Relaxed crystal structures

Ge2O3(TeO3) (P31m), relaxed in r2SCAN:
{"group": "P31m", "cell": {"a": 4.964, "c": 4.685}, "sites": [["Te", "1a", 0, 0, 0.053], ["Ge", "2b", "1/3", "2/3", 0.5329], ["O", "3c", 0.3503, 0, 0.2967], ["O", "3c", 0.6253, 0, 0.738]]}

SnAs2O6 (P-31m), relaxed in r2SCAN:
{"group": "P-31m", "cell": {"a": 4.882, "c": 5.412}, "sites": [["Sn", "1a", 0, 0, 0], ["As", "2d", "1/3", "2/3", 0.5], ["O", "6k", 0.3811, 0, 0.3091]]}

PbAs2O6 (P21/m), relaxed in r2SCAN:
{"group": "P2_1/m", "cell": {"a": 8.312, "b": 5.424, "c": 5.258, "beta": 88.38}, "sites": [["Pb", "2e", 0.3212, 0.25, 0.4903], ["As", "2a", 0, 0, 0], ["As", "2e", 0.6596, 0.25, 0.0197], ["O", "2e", 0.5001, 0.25, 0.8415], ["O", "2e", 0.6169, 0.25, 0.3346], ["O", "4f", 0.2214, 0.5026, 1.0723], ["O", "2e", 1.0385, 0.25, 0.7725], ["O", "2e", -0.0262, 0.25, 0.2267]]}

PbAs2O6 (C2/c), relaxed in r2SCAN:
{"group": "C2/c", "cell": {"a": 12.043, "b": 9.283, "c": 5.321, "beta": 103.89}, "sites": [["Pb", "4e", 0, 0.846, 0.25], ["As", "8f", 0.2544, 0.0933, 0.2728], ["O", "8f", 0.1132, 0.0713, 0.1887], ["O", "8f", 0.3104, 0.2552, 0.2958], ["O", "8f", 0.3187, 0.0032, 0.0519]]}
